Relaxed surfaces of Ni2Ge (Pnma)

Miller indices refer to the conventional cell with roughly a = 5.1 Å, b = 3.8 Å, c = 7.2 Å. A slab's termination, or an adsorbate's site, needn't be the most stable one. Unless it was free, the lattice is the bulk crystal's, which may come from another functional.

A (010) slab with CO added as an adsorbate (1 C, 8 Ge, 16 Ni and 1 O atoms), relaxed in r2SCAN with the first 12 atoms held:
26
Lattice="5.0961 0 0 0 7.1834 0 0 0 19.6622" pbc="T T F"
Ge 4.154 0.442 5.567
Ge 1.606 3.15 5.567
Ni 1.744 0.785 5.846
Ni 4.292 2.807 5.846
Ni 2.419 5.355 5.85
Ni 4.967 5.42 5.85
Ge 3.639 4.347 7.551
Ge 1.091 6.428 7.551
Ni 0.167 1.523 7.713
Ni 2.715 2.069 7.713
Ni 0.908 3.989 7.665
Ni 3.456 6.787 7.665
Ni 4.199 3.109 9.445
Ni 2.411 5.119 9.403
Ge 1.475 2.857 9.544
Ni 1.614 0.423 9.557
Ni 4.983 5.612 9.561
Ge 4.04 0.721 9.697
Ni 3.161 6.442 11.308
Ni 0.288 1.932 11.421
Ni 2.761 2.132 11.355
Ni 1.314 4.285 11.532
Ge 3.921 4.255 11.462
Ge 0.781 6.696 11.648
C 1.478 2.698 12.737
O 1.558 2.656 13.907

A (010) slab (8 Ge and 16 Ni atoms), relaxed in r2SCAN with the first 12 atoms held:
24
Lattice="5.0961 0 0 0 7.1834 0 0 0 19.6622" pbc="T T F"
Ge 4.154 0.442 5.567
Ge 1.606 3.15 5.567
Ni 1.744 0.785 5.846
Ni 4.292 2.807 5.846
Ni 2.419 5.355 5.85
Ni 4.967 5.42 5.85
Ge 3.639 4.347 7.551
Ge 1.091 6.428 7.551
Ni 0.167 1.523 7.713
Ni 2.715 2.069 7.713
Ni 0.908 3.989 7.665
Ni 3.456 6.787 7.665
Ni 2.378 5.117 9.434
Ni 1.633 0.398 9.503
Ni 4.192 3.193 9.492
Ni 4.926 5.66 9.463
Ge 4 0.757 9.615
Ge 1.457 2.835 9.599
Ni 0.135 1.775 11.312
Ni 2.679 1.863 11.306
Ni 0.85 4.368 11.321
Ni 3.301 6.41 11.309
Ge 3.521 4.056 11.583
Ge 0.899 6.74 11.592
